Relaxed surfaces of Ti4C2O (C2/m)

Miller indices refer to the conventional cell with roughly a = 11.3 Å, b = 3.0 Å, c = 5.3 Å, beta = 117.2°. A slab's termination, or an adsorbate's site, needn't be the most stable one. Unless it was free, the lattice is the bulk crystal's, which may come from another functional.

A (100) slab (6 C, 3 O and 12 Ti atoms), relaxed in r2SCAN with the first 7 atoms held:
21
Lattice="3.0178 0 0 0 5.2333 0 0 0 28.4439" pbc="T T F"
O 1.509 2.68 12.369
Ti 1.509 1.02 13.684
Ti 0 3.538 13.724
C 0 0.097 14.764
C 1.509 2.71 14.995
Ti 1.509 4.502 16.034
Ti 0 1.787 16.074
O 0 0.07 7.601
Ti 1.509 0.816 8.718
Ti 0 3.729 8.75
C 1.509 2.682 9.658
C 0 0.066 10.098
Ti 0 1.865 11.009
Ti 1.509 4.379 11.127
O 0 0.103 17.397
Ti 1.509 1.004 18.702
Ti 0 3.691 18.69
C 1.509 2.778 19.848
C 0 0.166 20.029
Ti 0 1.96 20.992
Ti 1.509 4.471 21.041

A (100) slab (12 C, 6 O and 24 Ti atoms), relaxed in r2SCAN:
42
Lattice="3.0178 0 0 0 10.4666 0 0 0 29.7582" pbc="T T F"
O 0 0.06 7.622
Ti 1.509 0.774 8.738
Ti 0 3.651 8.693
Ti 0 8.919 8.748
Ti 1.509 6.122 8.752
C 1.509 2.648 9.637
C 1.509 7.917 9.723
C 0 5.3 9.892
C 0 0.04 10.122
Ti 0 1.859 11.013
Ti 1.509 4.38 11.042
Ti 0 7.053 11.035
Ti 1.509 9.586 11.141
O 1.509 2.726 12.33
O 1.509 7.895 12.381
Ti 1.509 1.024 13.666
Ti 0 3.544 13.718
Ti 1.509 6.246 13.697
Ti 0 8.755 13.741
C 0 0.103 14.747
C 0 5.328 14.781
C 1.509 2.712 14.977
C 1.509 7.937 15.011
Ti 1.509 4.496 16.04
Ti 1.509 9.752 16.017
Ti 0 1.794 16.061
Ti 0 7.016 16.092
O 0 0.145 17.377
O 0 5.315 17.428
Ti 0 8.92 18.617
Ti 1.509 0.987 18.723
Ti 0 3.66 18.717
Ti 1.509 6.181 18.745
C 1.509 8 19.637
C 1.509 2.74 19.866
C 0 0.123 20.036
C 0 5.392 20.121
Ti 0 1.918 21.006
Ti 0 7.267 21.02
Ti 1.509 9.587 21.01
Ti 1.509 4.389 21.066
O 1.509 7.98 22.136

A (201) slab (8 C, 4 O and 16 Ti atoms), relaxed in r2SCAN:
28
Lattice="3.0178 0 0 1.5089 9.2642 0 0 0 25.6708" pbc="T T F"
Ti 1.509 4.179 7.456
C 3.018 2.833 7.876
Ti 1.509 1.554 8.531
O 3.018 8.857 8.66
Ti 3.018 6.723 8.828
C 1.509 5.331 9.129
Ti 3.018 3.899 9.844
Ti 1.509 8.771 10.181
C 3.018 7.382 10.816
Ti 1.509 6.022 11.199
O 1.509 3.942 11.415
Ti 1.509 1.822 11.609
C 3.018 0.465 12.034
Ti 3.018 8.336 12.644
Ti 3.018 3.926 13.027
C 1.509 2.533 13.637
Ti 3.018 1.176 14.061
O 1.509 8.32 14.255
Ti 1.509 6.24 14.472
C 3.018 4.88 14.854
Ti 1.509 3.491 15.489
Ti 3.018 8.363 15.826
C 1.509 6.93 16.542
Ti 3.018 5.539 16.842
O 3.018 3.405 17.011
Ti 3.018 1.444 17.14
C 1.509 0.165 17.795
Ti 1.509 8.083 18.215

A (001) slab (12 C, 6 O and 24 Ti atoms), relaxed in r2SCAN:
42
Lattice="3.0178 0 0 0 11.2629 0 0 0 28.6935" pbc="T T F"
O 0 0.236 7.952
Ti 0 2.036 8.431
C 1.509 3.399 8.443
Ti 1.509 7.518 8.419
C 0 8.835 8.462
Ti 1.509 10.352 8.657
Ti 0 4.824 8.797
Ti 0 8.772 10.631
Ti 1.509 3.163 10.678
C 1.509 10.35 10.721
C 0 4.707 10.823
Ti 0 0.465 11.106
Ti 1.509 6.103 11.091
O 1.509 8.032 12.044
O 0 2.398 12.069
Ti 0 4.327 12.898
Ti 1.509 9.948 12.861
C 0 0.055 13.211
C 1.509 5.694 13.229
Ti 1.509 1.555 13.398
Ti 0 7.191 13.395
Ti 1.509 5.559 15.298
Ti 0 11.194 15.295
C 1.509 1.432 15.482
C 0 7.056 15.464
Ti 0 2.802 15.833
Ti 1.509 8.423 15.796
O 0 4.718 16.649
O 1.509 10.352 16.624
Ti 1.509 1.021 17.587
Ti 0 6.647 17.603
C 1.509 8.043 17.87
C 0 2.399 17.973
Ti 0 9.587 18.016
Ti 1.509 3.978 18.062
Ti 1.509 7.926 19.896
Ti 0 2.398 20.037
C 1.509 3.915 20.231
Ti 0 5.232 20.275
C 0 9.35 20.25
Ti 1.509 10.714 20.263
O 1.509 1.251 20.741

A (101) slab (12 C, 6 O and 24 Ti atoms), relaxed in r2SCAN:
42
Lattice="3.0178 0 0 0 14.4115 0 0 0 24.3205" pbc="T T F"
C 1.509 0.299 7.413
Ti 0 8.589 7.431
Ti 0 1.713 7.507
C 1.509 7.166 7.547
O 0 3.823 7.68
Ti 0 5.781 7.933
Ti 0 13.339 7.881
Ti 1.509 3.426 9.188
Ti 1.509 10.692 9.234
C 0 9.287 9.327
O 1.509 12.786 9.341
C 0 1.957 9.553
Ti 1.509 0.508 9.673
Ti 1.509 7.768 9.711
Ti 0 5.408 11.021
Ti 0 12.526 10.986
C 1.509 3.998 11.177
O 0 7.513 11.258
C 1.509 11.036 11.33
Ti 0 2.511 11.511
Ti 0 9.607 11.471
Ti 1.509 0.084 12.85
Ti 1.509 7.18 12.81
C 0 13.066 12.991
O 1.509 2.177 13.062
C 0 5.693 13.143
Ti 1.509 4.283 13.3
Ti 1.509 11.576 13.334
Ti 0 1.922 14.609
Ti 0 9.183 14.648
C 1.509 7.733 14.767
C 1.509 0.404 14.993
O 0 11.317 14.979
Ti 0 6.265 15.133
Ti 0 13.41 15.087
Ti 1.509 3.91 16.387
Ti 1.509 10.763 16.439
O 1.509 5.868 16.64
C 0 2.525 16.773
Ti 1.509 7.978 16.813
Ti 1.509 1.101 16.89
C 0 9.392 16.908
